Relaxed structures from a DFT study of interstitial Ti inside the layer in free-standing monolayer InSe

They can include metastable forms and reference structures, such as a clean host or a free molecule. Learned potentials proposed many of the starting structures, and made any amorphous part.

A slab (In72Se72Ti, charge +2, net moment 2 μB), relaxed in r2SCAN+rVV10:
145
Lattice="24.0428 0 0 -12.0214 20.8217 0 0 0 21" pbc="T T F"
Se 4.026 2.324 7.819
Se 8.022 2.314 7.819
Se 12.017 2.314 7.819
Se 16.013 2.324 7.819
Se 0.027 2.378 7.817
Se 20.011 2.378 7.817
Se -2.002 5.789 7.834
Se 2.013 5.81 7.815
Se 6.015 5.79 7.819
Se 10.019 5.785 7.817
Se 14.023 5.79 7.819
Se 18.025 5.81 7.815
Se 8.013 9.249 7.819
Se 12.026 9.249 7.819
Se -4.004 9.259 7.825
Se -0.001 9.259 7.825
Se 4.003 9.258 7.817
Se 16.035 9.258 7.817
Se -6.004 12.725 7.826
Se -2.002 12.725 7.825
Se 2 12.725 7.826
Se 5.995 12.705 7.816
Se 10.019 12.705 7.819
Se 14.044 12.705 7.816
Se 7.973 16.141 7.817
Se 12.066 16.141 7.816
Se -8.008 16.193 7.835
Se -4.003 16.191 7.826
Se -0.001 16.191 7.826
Se 4.004 16.193 7.835
Se -9.948 19.656 7.817
Se -5.983 19.66 7.816
Se -2.002 19.659 7.817
Se 1.979 19.66 7.816
Se 5.944 19.655 7.817
Se 10.019 19.665 7.982
In 0.18 0.104 9.019
In 19.859 0.103 9.02
In 10.019 17.146 9.019
In 4.092 0.028 9.102
In 8.038 0.008 9.101
In 12 0.008 9.101
In 15.946 0.028 9.102
In -2.002 3.502 9.11
In 2.07 3.53 9.102
In 6.041 3.488 9.1
In 10.019 3.478 9.1
In 13.997 3.488 9.1
In 17.969 3.53 9.102
In 8.022 6.938 9.1
In 12.016 6.938 9.1
In -4.015 6.96 9.105
In 0.011 6.96 9.105
In 4.026 6.957 9.101
In 16.013 6.957 9.101
In -6.008 10.412 9.105
In -2.002 10.418 9.107
In 2.004 10.412 9.105
In 6.007 10.389 9.101
In 10.019 10.378 9.1
In 14.031 10.389 9.101
In 7.997 13.796 9.102
In 12.041 13.796 9.102
In -8.001 13.864 9.106
In -4 13.879 9.107
In -0.004 13.879 9.107
In 3.997 13.864 9.105
In -9.99 17.337 9.11
In 5.985 17.336 9.11
In -5.988 17.351 9.106
In -2.002 17.351 9.105
In 1.984 17.351 9.106
Ti 10.019 19.666 10.607
In 4.105 0.031 11.889
In 8.041 0.008 11.889
In 11.998 0.008 11.889
In 15.934 0.031 11.889
In -2.002 3.505 11.888
In 2.08 3.539 11.889
In 6.044 3.489 11.888
In 10.019 3.479 11.887
In 13.995 3.489 11.888
In 17.959 3.539 11.889
In 8.023 6.937 11.887
In 12.016 6.937 11.887
In -4.015 6.961 11.891
In 0.011 6.961 11.891
In 4.028 6.959 11.888
In 16.011 6.959 11.889
In -6.008 10.412 11.892
In -2.002 10.418 11.893
In 2.004 10.412 11.892
In 6.006 10.386 11.889
In 10.019 10.375 11.888
In 14.033 10.386 11.889
In 7.994 13.783 11.889
In 12.045 13.783 11.889
In -8 13.864 11.892
In -4 13.878 11.893
In -0.004 13.878 11.893
In 3.996 13.864 11.891
In -9.987 17.335 11.888
In -5.987 17.35 11.892
In 5.983 17.335 11.888
In -2.002 17.351 11.893
In 1.983 17.35 11.892
In 0.23 0.132 11.973
In 19.809 0.133 11.973
In 10.019 17.088 11.973
Se 10.019 19.666 13.086
Se 4.031 2.327 13.174
Se 8.023 2.315 13.17
Se 12.015 2.315 13.17
Se 16.008 2.327 13.174
Se 0.037 2.392 13.184
Se 20.002 2.393 13.185
Se -2.002 5.791 13.164
Se 2.017 5.814 13.179
Se 6.017 5.791 13.17
Se 10.019 5.785 13.171
Se 14.022 5.791 13.17
Se 18.021 5.814 13.179
Se 8.013 9.248 13.17
Se 12.026 9.248 13.171
Se -4.004 9.259 13.173
Se 0 9.259 13.173
Se 4.004 9.257 13.177
Se 16.034 9.257 13.177
Se -6.004 12.724 13.174
Se -2.002 12.725 13.175
Se 2 12.724 13.173
Se 5.992 12.7 13.179
Se 10.019 12.7 13.174
Se 14.046 12.7 13.179
Se 7.965 16.126 13.184
Se 12.073 16.126 13.185
Se -8.007 16.192 13.164
Se -4.002 16.192 13.174
Se -0.002 16.192 13.173
Se 4.003 16.192 13.165
Se -9.931 19.657 13.185
Se -5.977 19.661 13.179
Se -2.002 19.661 13.177
Se 1.973 19.661 13.179
Se 5.927 19.657 13.184

A slab (In72Se72Ti, charge +2, net moment 2 μB), relaxed in r2SCAN+rVV10:
145
Lattice="24.0428 0 0 -12.0214 20.8217 0 0 0 21" pbc="T T F"
Se 4.032 2.328 7.826
Se 8.025 2.316 7.831
Se 12.017 2.316 7.832
Se 16.009 2.328 7.827
Se 0.038 2.394 7.813
Se 20.003 2.395 7.815
Se -2 5.793 7.836
Se 2.019 5.816 7.821
Se 6.018 5.792 7.83
Se 10.021 5.785 7.831
Se 14.024 5.792 7.831
Se 18.023 5.816 7.821
Se 8.014 9.249 7.831
Se 12.028 9.249 7.831
Se -4.002 9.261 7.829
Se 0.002 9.261 7.829
Se 4.006 9.258 7.825
Se 16.036 9.258 7.826
Se -6.002 12.725 7.829
Se -2 12.726 7.828
Se 2.002 12.725 7.83
Se 5.993 12.7 7.822
Se 10.021 12.7 7.826
Se 14.049 12.7 7.821
Se 7.966 16.126 7.815
Se 12.075 16.126 7.813
Se -8.004 16.193 7.837
Se -4 16.192 7.83
Se 0 16.193 7.83
Se 4.004 16.192 7.837
Se -9.931 19.659 7.816
Se -5.975 19.662 7.821
Se -2 19.662 7.826
Se 1.975 19.662 7.822
Se 5.928 19.657 7.816
Se 10.022 19.666 7.913
In 0.229 0.135 9.026
In 19.812 0.134 9.023
In 10.021 17.089 9.024
In 4.107 0.032 9.11
In 8.042 0.009 9.113
In 12 0.009 9.114
In 15.935 0.033 9.112
In -1.999 3.506 9.112
In 2.081 3.54 9.11
In 6.045 3.49 9.112
In 10.021 3.48 9.114
In 13.996 3.49 9.113
In 17.96 3.541 9.111
In 8.024 6.938 9.114
In 12.018 6.938 9.114
In -4.013 6.962 9.11
In 0.012 6.962 9.11
In 4.029 6.96 9.113
In 16.013 6.96 9.113
In -6.006 10.413 9.11
In -2 10.42 9.11
In 2.006 10.413 9.11
In 6.008 10.387 9.113
In 10.021 10.375 9.113
In 14.034 10.387 9.113
In 7.996 13.783 9.111
In 12.046 13.783 9.11
In -7.998 13.865 9.11
In -3.998 13.879 9.11
In -0.003 13.879 9.111
In 3.998 13.865 9.111
In -9.986 17.336 9.111
In 5.984 17.335 9.112
In -5.985 17.351 9.11
In -2 17.352 9.111
In 1.985 17.351 9.111
Ti 10.02 19.665 10.39
In 4.094 0.029 11.897
In 8.039 0.009 11.9
In 12.002 0.009 11.901
In 15.947 0.029 11.899
In -2.001 3.502 11.889
In 2.072 3.531 11.897
In 6.042 3.488 11.9
In 10.021 3.479 11.902
In 13.999 3.489 11.902
In 17.969 3.531 11.898
In 8.024 6.938 11.901
In 12.018 6.939 11.902
In -4.013 6.961 11.896
In 0.012 6.961 11.896
In 4.027 6.958 11.9
In 16.014 6.958 11.901
In -6.007 10.413 11.898
In -2 10.419 11.896
In 2.006 10.413 11.898
In 6.009 10.39 11.901
In 10.021 10.379 11.901
In 14.033 10.39 11.901
In 7.999 13.796 11.898
In 12.043 13.797 11.897
In -7.999 13.866 11.896
In -3.998 13.88 11.896
In -0.002 13.88 11.897
In 3.999 13.866 11.897
In -9.988 17.338 11.889
In 5.987 17.337 11.89
In -5.987 17.352 11.896
In -2.001 17.352 11.898
In 1.986 17.352 11.897
In 0.18 0.102 11.978
In 19.863 0.104 11.978
In 10.021 17.148 11.979
Se 10.022 19.666 13.02
Se 4.026 2.325 13.18
Se 8.023 2.315 13.182
Se 12.018 2.316 13.183
Se 16.014 2.325 13.183
Se 0.029 2.378 13.18
Se 20.013 2.378 13.182
Se -2 5.79 13.166
Se 2.014 5.81 13.185
Se 6.017 5.79 13.182
Se 10.021 5.785 13.185
Se 14.025 5.791 13.183
Se 18.027 5.81 13.186
Se -4.002 9.26 13.177
Se 0.001 9.26 13.177
Se 4.005 9.258 13.185
Se 8.014 9.25 13.182
Se 12.027 9.25 13.183
Se 16.037 9.259 13.185
Se -6.003 12.726 13.177
Se -2 12.726 13.179
Se 2.002 12.726 13.177
Se 5.997 12.707 13.186
Se 10.021 12.706 13.181
Se 14.045 12.707 13.185
Se 7.975 16.142 13.182
Se 12.067 16.142 13.182
Se -8.008 16.194 13.166
Se -4.002 16.193 13.177
Se 0.001 16.193 13.177
Se 4.006 16.194 13.168
Se -9.947 19.656 13.182
Se -5.983 19.662 13.186
Se -2.001 19.661 13.185
Se 1.981 19.661 13.187
Se 5.946 19.658 13.181

A slab (In72Se72Ti, charge +2, net moment 2 μB), relaxed in r2SCAN+rVV10:
145
Lattice="24.0428 0 0 -12.0214 20.8217 0 0 0 21" pbc="T T F"
Se 3.992 2.319 7.842
Se 8.018 2.312 7.832
Se 12.03 2.31 7.836
Se 2.001 5.767 7.842
Se 6.015 5.786 7.826
Se 10.022 5.785 7.822
Se 14.03 5.778 7.83
Se 18.049 5.75 7.842
Se -2.006 5.98 7.761
Se 16.032 9.247 7.834
Se -4.023 9.294 7.822
Se 0.014 9.297 7.821
Se 4.008 9.257 7.832
Se 8.018 9.256 7.821
Se 12.021 9.253 7.821
Se -6.01 12.724 7.823
Se -2.006 12.731 7.83
Se 1.998 12.725 7.826
Se 6.012 12.732 7.836
Se 10.016 12.731 7.829
Se 14.021 12.73 7.834
Se -7.987 16.16 7.821
Se -4.002 16.189 7.829
Se -0.01 16.189 7.834
Se 3.973 16.159 7.834
Se 12.001 16.225 7.841
Se -9.848 19.564 7.76
Se 5.837 19.565 7.78
Se -5.966 19.656 7.821
Se -2.005 19.66 7.826
Se 1.956 19.653 7.834
Se 16.059 2.304 7.854
Se 8.021 16.225 7.853
Se 20.142 2.215 8.097
Se -0.061 2.279 8.055
Se 9.985 19.805 8.095
In 4.123 0.015 9.121
In 8.044 0.006 9.119
In 11.986 0.005 9.124
In 15.911 0.004 9.139
In 6.032 3.484 9.108
In 10.023 3.481 9.105
In 14.019 3.477 9.114
In 8.026 6.947 9.103
In 12.019 6.944 9.104
In 16.019 6.938 9.109
In 0.071 7.033 9.121
In 4.03 6.952 9.108
In 19.966 7.031 9.124
In -2.005 10.432 9.111
In 2.024 10.433 9.119
In 6.023 10.409 9.105
In 10.02 10.406 9.103
In 14.016 10.405 9.103
In 18.011 10.433 9.119
In 3.994 13.848 9.124
In -4.01 13.879 9.112
In -0.003 13.878 9.115
In 8.017 13.872 9.113
In 12.015 13.874 9.108
In 16.037 13.851 9.118
In 5.956 17.246 9.138
In 14.068 17.245 9.123
In -5.993 17.339 9.111
In 1.978 17.336 9.122
In -2.007 17.35 9.115
In 2.073 3.51 9.188
In 17.998 3.486 9.182
In -1.982 3.905 9.165
In 10.015 17.313 9.18
In -11.634 20.622 9.163
In 7.614 20.59 9.229
Ti 22.087 1.184 9.687
In 4.045 0.011 11.908
In 8.024 0.003 11.905
In 11.997 0.002 11.911
In 15.974 0.001 11.928
In 6.039 3.481 11.898
In 10.021 3.479 11.893
In 14.005 3.476 11.904
In 8.025 6.947 11.891
In 12.017 6.945 11.892
In 0.029 6.968 11.909
In 4.031 6.96 11.898
In 16.013 6.951 11.9
In 20.007 6.967 11.911
In -2.006 10.421 11.897
In 2.012 10.418 11.905
In 6.02 10.409 11.893
In 10.02 10.404 11.891
In 14.018 10.407 11.891
In 18.022 10.42 11.905
In -4.012 13.878 11.898
In -0.004 13.877 11.901
In 3.997 13.859 11.91
In 8.01 13.861 11.903
In 12.023 13.863 11.899
In 16.031 13.867 11.905
In -6.003 17.344 11.896
In -2.01 17.35 11.901
In 1.983 17.339 11.908
In 5.984 17.304 11.928
In 14.033 17.314 11.909
In -0.001 0.027 12.006
In -1.98 3.457 12.009
In 2.075 3.511 11.966
In 17.971 3.504 11.957
In 10.017 17.281 11.955
In 7.953 20.786 12.049
Se 0.052 2.343 13.24
Se 4.046 2.306 13.203
Se 8.024 2.316 13.176
Se 12.015 2.315 13.18
Se 16.003 2.305 13.209
Se 20.013 2.319 13.195
Se -2.003 5.798 13.154
Se 2.017 5.82 13.204
Se 6.019 5.788 13.172
Se 10.02 5.786 13.172
Se 14.022 5.786 13.174
Se 18.026 5.808 13.207
Se -4.007 9.263 13.18
Se -0.003 9.263 13.179
Se 4.014 9.261 13.176
Se 8.018 9.255 13.172
Se 12.021 9.254 13.172
Se 16.023 9.256 13.174
Se -6.01 12.725 13.187
Se -2.009 12.723 13.176
Se 1.993 12.72 13.19
Se 6.009 12.718 13.18
Se 10.018 12.721 13.173
Se 14.024 12.718 13.174
Se -8.007 16.19 13.179
Se -4.011 16.191 13.176
Se -0.013 16.187 13.182
Se 3.983 16.176 13.191
Se 7.994 16.177 13.208
Se 12.039 16.177 13.206
Se 5.947 19.627 13.215
Se 10.012 19.642 13.195
Se -10.007 19.659 13.152
Se -6.005 19.657 13.178
Se -2.013 19.658 13.19
Se 1.975 19.653 13.192

A slab (In72Se72Ti), relaxed in r2SCAN+rVV10:
145
Lattice="24.0428 0 0 -12.0214 20.8217 0 0 0 21" pbc="T T F"
Se 5.744 19.536 7.369
Se 20.023 2.485 7.452
Se 12.002 2.318 7.647
Se 16.015 2.314 7.647
Se 14.012 5.811 7.649
Se 18.009 5.855 7.622
Se 1.903 19.636 7.615
Se 4.029 2.325 7.736
Se 8.017 2.318 7.69
Se -1.976 5.742 7.727
Se 2.024 5.822 7.685
Se 6.017 5.801 7.711
Se 10.011 5.804 7.683
Se 0.003 9.236 7.715
Se -3.998 9.253 7.687
Se 4.02 9.266 7.727
Se 8.018 9.278 7.715
Se 12.012 9.286 7.699
Se 16.013 9.296 7.676
Se -6.018 12.732 7.709
Se -2.006 12.707 7.7
Se 2.002 12.701 7.708
Se 6.028 12.742 7.731
Se 10.012 12.761 7.741
Se 14.008 12.773 7.721
Se -4.019 16.179 7.711
Se -0.024 16.163 7.679
Se 3.982 16.152 7.7
Se -5.955 19.635 7.663
Se -2.021 19.65 7.669
Se -8.037 16.216 7.765
Se 8.062 16.233 7.836
Se 0.068 2.161 7.926
Se 11.98 16.28 7.878
Se -10.053 19.708 7.889
Se 9.928 19.835 8.092
In 19.585 0.143 8.608
In 11.99 0.007 8.934
In 22.023 3.385 8.945
In 10.024 3.485 8.949
In 14.009 3.486 8.907
In 18.037 3.522 8.862
In 20.032 6.927 8.941
In 16.011 6.972 8.93
In 1.971 17.347 8.934
In 5.959 17.404 8.924
In 3.934 20.775 8.856
In 8.033 0.002 8.965
In 2.036 3.545 8.987
In 6.038 3.488 8.986
In 0.01 6.927 8.997
In 4.02 6.953 8.999
In 8.022 6.959 8.98
In 12.02 6.958 8.951
In -6.008 10.406 8.963
In -2.002 10.399 8.98
In 1.999 10.399 8.996
In 6.02 10.427 9.003
In 10.018 10.434 8.994
In 14.018 10.443 8.97
In -8.013 13.885 9.006
In -4.003 13.867 8.983
In -0.004 13.863 8.975
In 3.995 13.858 8.996
In 8.011 13.886 9.046
In 12.012 13.901 9.033
In -2.007 17.345 8.962
In -6 17.353 9.004
In -7.905 20.804 8.964
In -9.997 17.383 9.1
In 9.983 17.446 9.167
In 0.789 0.349 9.789
In 10.153 20.26 10.868
In 19.573 0.2 11.406
In 4.144 0.014 11.749
In 8.066 -0.002 11.749
In 12.024 0.008 11.717
In 21.94 3.409 11.736
In 10.031 3.482 11.734
In 14.003 3.484 11.687
In 18.008 3.517 11.652
In 12.023 6.947 11.736
In 16.018 6.949 11.714
In 20.027 6.924 11.728
In -5.998 10.389 11.749
In -1.984 17.345 11.748
In 1.993 17.352 11.721
In 6.007 17.396 11.719
In 3.961 20.79 11.652
In 2.06 3.462 11.773
In 6.048 3.487 11.769
In 0.015 6.902 11.782
In 4.006 6.933 11.788
In 8.022 6.951 11.764
In -1.995 10.389 11.763
In 2.001 10.396 11.781
In 6.015 10.417 11.788
In 10.018 10.415 11.78
In 14.039 10.4 11.754
In 12.05 13.818 11.808
In -7.986 13.853 11.79
In -3.987 13.861 11.767
In 0.007 13.864 11.76
In 4.008 13.869 11.777
In 8.021 13.883 11.828
In -5.974 17.358 11.794
In -9.982 17.295 11.877
In 10.077 17.374 12.057
Ti 0.313 0.022 12.537
Se 16.019 2.302 12.898
Se 8.049 2.314 13.027
Se 12.032 2.318 12.997
Se 19.926 2.294 12.99
Se -2.024 5.736 13.002
Se 10.03 5.787 13.022
Se 14.026 5.779 12.994
Se 18.007 5.792 12.994
Se -4 9.224 13.025
Se -0.002 9.224 13.047
Se 12.031 9.249 13.03
Se 16.037 9.238 13.021
Se -5.979 12.689 13.046
Se -1.988 12.701 13.041
Se -3.969 16.175 13.038
Se 0.015 16.184 13.021
Se 4.01 16.213 12.992
Se -1.963 19.659 13.022
Se 1.987 19.664 12.995
Se 5.961 19.694 13
Se 4.058 2.312 13.055
Se -0.01 2.38 13.115
Se 2.017 5.774 13.085
Se 6.028 5.793 13.051
Se 4.011 9.25 13.055
Se 8.019 9.254 13.056
Se 2.003 12.714 13.051
Se 6.003 12.724 13.079
Se 10.023 12.71 13.091
Se 14.065 12.681 13.073
Se -7.94 16.15 13.093
Se 7.952 16.213 13.091
Se -5.9 19.662 13.077
Se 12.095 16.077 13.151
Se -9.697 19.596 13.206
Se 10.708 19.452 13.631

A slab (In72Se72Ti, net moment 4 μB), relaxed in r2SCAN+rVV10:
145
Lattice="24.0428 0 0 -12.0214 20.8217 0 0 0 21" pbc="T T F"
Se 10.009 19.67 7.692
Se 4.022 2.32 7.839
Se 8.021 2.315 7.831
Se 12.019 2.315 7.831
Se 16.018 2.321 7.836
Se 0.034 2.364 7.785
Se 20.008 2.361 7.791
Se -2.002 5.766 7.849
Se 2.014 5.799 7.831
Se 6.016 5.788 7.831
Se 10.02 5.785 7.832
Se 14.024 5.788 7.831
Se 18.025 5.799 7.83
Se -4.004 9.253 7.834
Se 0.001 9.254 7.833
Se 4.007 9.256 7.829
Se 8.015 9.251 7.831
Se 12.025 9.251 7.831
Se 16.032 9.257 7.83
Se -6.01 12.727 7.834
Se -2.002 12.725 7.833
Se 2.006 12.727 7.833
Se 6.005 12.711 7.831
Se 10.021 12.712 7.84
Se 14.034 12.712 7.833
Se 7.991 16.144 7.786
Se 12.051 16.145 7.786
Se -4.007 16.195 7.834
Se 0.004 16.195 7.834
Se 4.025 16.205 7.85
Se -9.96 19.669 7.787
Se -5.993 19.666 7.833
Se -2.002 19.663 7.829
Se 1.988 19.666 7.829
Se 5.957 19.669 7.792
Se -8.031 16.206 7.853
In 0.059 0.037 9.007
In 19.982 0.034 9.01
In 10.02 17.284 9.006
In 4.033 0.004 9.108
In 8.026 0.003 9.11
In 12.014 0.002 9.109
In 16.003 0.005 9.106
In 22.044 3.426 9.108
In 2.023 3.492 9.107
In 6.026 3.478 9.11
In 10.02 3.473 9.109
In 14.016 3.478 9.11
In 18.016 3.492 9.106
In -4.004 6.938 9.109
In 0 6.939 9.109
In 4.016 6.949 9.109
In 8.018 6.941 9.109
In 12.022 6.941 9.109
In 16.024 6.949 9.109
In -6.008 10.413 9.108
In -2.002 10.412 9.108
In 2.004 10.413 9.108
In 6.01 10.402 9.109
In 10.02 10.398 9.11
In 14.03 10.403 9.11
In -8.014 13.886 9.11
In -4.005 13.882 9.109
In 0.001 13.881 9.109
In 4.01 13.885 9.109
In 8.006 13.858 9.107
In 12.033 13.86 9.109
In -6.012 17.352 9.11
In -2.002 17.35 9.109
In 2.009 17.352 9.109
In 6.054 17.372 9.108
In 13.984 17.378 9.112
Ti 10.033 19.658 10.5
In 4.034 0.003 11.896
In 8.026 0.003 11.894
In 12.014 0.002 11.893
In 16.003 0.005 11.893
In 22.045 3.424 11.89
In 2.022 3.491 11.894
In 6.025 3.478 11.893
In 10.02 3.473 11.894
In 14.016 3.477 11.893
In 18.016 3.492 11.892
In -4.003 6.937 11.893
In 0 6.938 11.892
In 4.015 6.949 11.893
In 8.018 6.94 11.894
In 12.022 6.94 11.894
In 16.024 6.949 11.893
In -6.007 10.412 11.894
In -2.002 10.412 11.893
In 2.004 10.412 11.894
In 6.009 10.402 11.893
In 10.02 10.398 11.894
In 14.03 10.402 11.894
In -8.014 13.885 11.894
In -4.005 13.881 11.894
In 0.001 13.881 11.893
In 4.01 13.885 11.893
In 8.006 13.859 11.894
In 12.033 13.86 11.896
In -2.002 17.35 11.894
In -6.012 17.351 11.894
In 2.009 17.352 11.893
In 6.055 17.373 11.89
In 13.985 17.376 11.895
In 0.063 0.029 11.999
In 19.981 0.034 11.986
In 10.024 17.285 11.996
Se 4.021 2.321 13.164
Se 8.021 2.315 13.172
Se 12.019 2.314 13.171
Se 16.02 2.32 13.165
Se 0.034 2.36 13.214
Se 20.008 2.36 13.206
Se -2.001 5.764 13.151
Se 2.013 5.798 13.171
Se 6.015 5.788 13.172
Se 10.02 5.785 13.171
Se 14.024 5.788 13.172
Se 18.026 5.798 13.172
Se -4.004 9.252 13.168
Se 0.001 9.253 13.168
Se 4.006 9.256 13.173
Se 8.014 9.251 13.172
Se 12.025 9.251 13.173
Se 16.033 9.256 13.174
Se -6.009 12.727 13.169
Se -2.002 12.725 13.169
Se 2.006 12.727 13.168
Se 6.005 12.711 13.171
Se 10.019 12.712 13.164
Se 14.034 12.711 13.171
Se 7.992 16.146 13.215
Se 12.051 16.145 13.22
Se -8.029 16.205 13.152
Se -4.007 16.195 13.169
Se 0.005 16.195 13.168
Se 4.027 16.205 13.151
Se -9.957 19.666 13.221
Se -5.993 19.666 13.171
Se -2.002 19.663 13.174
Se 1.99 19.666 13.172
Se 5.958 19.669 13.207
Se 10.008 19.672 13.308

A slab (In72Se72Ti, net moment 2 μB), relaxed in r2SCAN+rVV10:
145
Lattice="24.0428 0 0 -12.0214 20.8217 0 0 0 21" pbc="T T F"
Se 7.768 15.96 7.45
Se 10.103 19.825 7.717
Se 12.01 2.307 7.82
Se 16.018 2.317 7.787
Se 0.052 2.423 7.824
Se 20.017 2.363 7.817
Se -2.009 5.807 7.832
Se 2.016 5.813 7.839
Se 10.016 5.772 7.838
Se 14.02 5.784 7.824
Se 18.02 5.814 7.808
Se 3.99 9.233 7.827
Se 8.012 9.232 7.833
Se 12.02 9.243 7.836
Se -4.028 9.273 7.841
Se -0.018 9.257 7.836
Se 16.014 9.274 7.838
Se 5.96 12.643 7.804
Se -2.039 12.73 7.839
Se 1.963 12.704 7.805
Se -0.048 16.188 7.819
Se 3.932 16.172 7.772
Se -2.021 19.657 7.838
Se 1.98 19.657 7.785
Se 6.006 19.651 7.784
Se 4.016 2.304 7.876
Se 8.011 2.303 7.852
Se 6.009 5.773 7.856
Se -6.049 12.747 7.868
Se 10.037 12.705 7.88
Se 13.992 12.745 7.91
Se -4.062 16.198 7.863
Se 11.94 16.185 7.867
Se -9.986 19.645 7.935
Se -6.015 19.661 7.873
Se -8.118 16.228 7.965
In 9.613 17.164 8.863
In 20.041 0.013 8.99
In 7.952 13.842 9.037
In 6.023 17.268 8.971
In 3.988 20.815 9.046
In 0.071 0.135 9.057
In -2.007 3.494 9.101
In 2.052 3.529 9.142
In 6.024 3.467 9.14
In 10.019 3.462 9.115
In 14.019 3.463 9.085
In 17.995 3.502 9.076
In 4.015 6.948 9.131
In 8.019 6.929 9.121
In 12.019 6.932 9.111
In -0.001 6.95 9.115
In 16.016 6.955 9.097
In 20.02 6.956 9.103
In -2.018 10.419 9.114
In 1.995 10.406 9.104
In 5.995 10.363 9.112
In 10.012 10.379 9.121
In 14.007 10.407 9.13
In 18.012 10.425 9.126
In -4.032 13.884 9.135
In -0.021 13.877 9.097
In 3.976 13.862 9.059
In -2.036 17.344 9.116
In 1.968 17.346 9.074
In -4.005 20.815 9.136
In -0.004 20.812 9.092
In 4.039 0.004 9.18
In 11.992 13.916 9.193
In 16.001 13.889 9.181
In -6.054 17.355 9.163
In 13.865 17.341 9.254
Ti 10.13 19.314 10.447
In 4.018 13.882 11.841
In 8.03 13.905 11.839
In 6.153 17.311 11.766
In 3.985 20.818 11.827
In 20.005 0.048 11.879
In -1.994 3.48 11.88
In 2.043 3.508 11.923
In 6.025 3.468 11.925
In 10.023 3.461 11.899
In 14.022 3.46 11.871
In 17.996 3.504 11.855
In -4.01 6.944 11.888
In 8.021 6.932 11.906
In 12.022 6.927 11.896
In 16.026 6.938 11.882
In 0.008 6.95 11.901
In 4.02 6.955 11.916
In -6.009 10.407 11.912
In -2 10.416 11.898
In 2.014 10.418 11.89
In 6.021 10.397 11.892
In 10.021 10.378 11.901
In 14.036 10.371 11.911
In -4 13.878 11.92
In 0.012 13.881 11.882
In -5.989 17.348 11.943
In -1.985 17.342 11.901
In 2.037 17.348 11.855
In -3.995 20.815 11.922
In 0.006 20.81 11.877
In 0.053 0.034 11.991
In -7.999 13.865 11.963
In 12.072 13.857 11.993
In -7.984 20.817 11.962
In 10.324 17.157 12.118
In 13.976 17.29 12.052
Se 6.001 19.633 13.049
Se 16.029 2.294 13.132
Se 20.003 2.354 13.12
Se 6.027 12.734 13.111
Se 9.992 12.701 13.146
Se 4.089 16.216 13.064
Se 2.017 19.657 13.14
Se 4.02 2.324 13.214
Se 8.03 2.309 13.193
Se 12.032 2.299 13.159
Se 0.023 2.368 13.183
Se -2.003 5.788 13.162
Se 2.012 5.815 13.197
Se 6.016 5.785 13.19
Se 10.024 5.77 13.178
Se 14.031 5.765 13.157
Se 18.027 5.789 13.163
Se -3.998 9.248 13.174
Se 8.013 9.24 13.185
Se 12.022 9.229 13.187
Se 16.042 9.227 13.186
Se 0.008 9.264 13.17
Se 4.011 9.269 13.182
Se 14.063 12.65 13.225
Se -5.983 12.705 13.213
Se -1.982 12.725 13.176
Se 2.026 12.738 13.15
Se -7.967 16.183 13.235
Se -3.974 16.189 13.199
Se 0.04 16.195 13.152
Se 8.059 16.163 13.184
Se -9.993 19.667 13.247
Se -5.981 19.662 13.228
Se -1.981 19.657 13.176
Se 9.971 19.795 13.219
Se 12.215 15.994 13.55
